Relaxed crystal structures

Zr5Ga2Sb2 (Cmce), relaxed in r2SCAN:
{"group": "Cmce", "cell": {"a": 14.273, "b": 7.424, "c": 7.357}, "sites": [["Zr", "4a", 0, 0, 0], ["Zr", "16g", 0.1271, 0.1679, 0.33], ["Ga", "8f", 0, 0.1274, 0.6263], ["Sb", "8d", 0.207, 0, 0]]}

Zr3C2Sb (P63/mmc), relaxed in r2SCAN:
{"group": "P6_3/mmc", "cell": {"a": 3.41, "c": 19.455}, "sites": [["Zr", "2a", 0, 0, 0], ["Zr", "4f", "1/3", "2/3", 0.1313], ["C", "4f", "2/3", "1/3", 0.0717], ["Sb", "2b", 0, 0, 0.25]]}

Zr5C4Sb (P63/mmc), relaxed in r2SCAN:
{"group": "P6_3/mmc", "cell": {"a": 3.375, "c": 30.378}, "sites": [["Zr", "2a", 0, 0, 0], ["Zr", "4f", "1/3", "2/3", 0.0871], ["Zr", "4f", "2/3", "1/3", 0.1736], ["C", "4f", "2/3", "1/3", 0.0448], ["C", "4e", 0, 0, 0.1352], ["Sb", "2c", "1/3", "2/3", 0.25]]}

Zr5C4Sb (P63/mmc), relaxed in PBEsol:
{"group": "P6_3/mmc", "cell": {"a": 3.339, "c": 30.182}, "sites": [["Zr", "2a", 0, 0, 0], ["Zr", "4f", "1/3", "2/3", 0.0872], ["Zr", "4f", "2/3", "1/3", 0.1735], ["C", "4f", "2/3", "1/3", 0.0446], ["C", "4e", 0, 0, 0.1346], ["Sb", "2c", "1/3", "2/3", 0.25]]}

Zr5C4Sb (R-3m), relaxed in r2SCAN:
{"group": "R-3m", "cell": {"a": 3.385, "c": 45.622}, "sites": [["Zr", "3a", 0, 0, 0], ["Zr", "6c", 0, 0, 0.391], ["Zr", "6c", 0, 0, 0.2185], ["C", "6c", 0, 0, 0.3035], ["C", "6c", 0, 0, 0.0903], ["Sb", "3b", 0, 0, 0.5]]}

Zr5C4Sb (P63/mmc), relaxed in r2SCAN:
{"group": "P6_3/mmc", "cell": {"a": 3.357, "c": 30.724}, "sites": [["Zr", "2a", 0, 0, 0], ["Zr", "4f", "1/3", "2/3", 0.0866], ["Zr", "4f", "2/3", "1/3", 0.1728], ["C", "4f", "2/3", "1/3", 0.0444], ["C", "4e", 0, 0, 0.1338], ["Sb", "2b", 0, 0, 0.25]]}

Zr5C4Sb (Pmma), no spin, relaxed in r2SCAN:
{"group": "Pmma", "cell": {"a": 36.094, "b": 3.346, "c": 5.816}, "sites": [["Zr", "2a", 0, 0, 0], ["Zr", "2d", 0, 0.5, 0.5], ["Zr", "4i", 0.0733, 0, 0.3325], ["Zr", "4j", 0.0733, 0.5, 0.8345], ["Zr", "4i", 0.1464, 0, 0.6693], ["Zr", "4j", 0.1464, 0.5, 0.1638], ["C", "4i", 0.0379, 0, 0.6664], ["C", "4j", 0.0379, 0.5, 0.1669], ["C", "4i", 0.1141, 0, 0.0004], ["C", "4j", 0.1155, 0.5, 0.4997], ["Sb", "4i", 0.2087, 0, 0.3407]]}

Zr9C8Sb2 (R-3m), relaxed in r2SCAN:
{"group": "R-3m", "cell": {"a": 3.344, "c": 91.209}, "sites": [["Zr", "3a", 0, 0, 0], ["Zr", "6c", 0, 0, 0.363], ["Zr", "6c", 0, 0, 0.7259], ["Zr", "6c", 0, 0, 0.0887], ["Zr", "6c", 0, 0, 0.4511], ["C", "6c", 0, 0, 0.6815], ["C", "6c", 0, 0, 0.0446], ["C", "6c", 0, 0, 0.4079], ["C", "6c", 0, 0, 0.7715], ["Sb", "6c", 0, 0, 0.1445]]}

Zr9C8Sb2 (P-6m2), relaxed in r2SCAN:
{"group": "P-6m2", "cell": {"a": 3.343, "c": 60.523}, "sites": [["Sb", "1a", 0, 0, 0], ["Sb", "2g", 0, 0, 0.4339], ["Sb", "1d", "1/3", "2/3", 0.5], ["Zr", "2h", "1/3", "2/3", 0.0387], ["Zr", "2g", 0, 0, 0.0824], ["Zr", "2i", "2/3", "1/3", 0.1267], ["Zr", "2h", "1/3", "2/3", 0.1714], ["Zr", "2g", 0, 0, 0.2162], ["Zr", "2i", "2/3", "1/3", 0.2609], ["Zr", "2h", "1/3", "2/3", 0.3055], ["Zr", "2g", 0, 0, 0.3498], ["Zr", "2i", "2/3", "1/3", 0.3937], ["C", "2i", "2/3", "1/3", 0.0583], ["C", "2h", "1/3", "2/3", 0.1038], ["C", "2g", 0, 0, 0.1488], ["C", "2i", "2/3", "1/3", 0.1937], ["C", "2h", "1/3", "2/3", 0.2386], ["C", "2g", 0, 0, 0.2834], ["C", "2i", "2/3", "1/3", 0.3285], ["C", "2h", "1/3", "2/3", 0.3742]]}
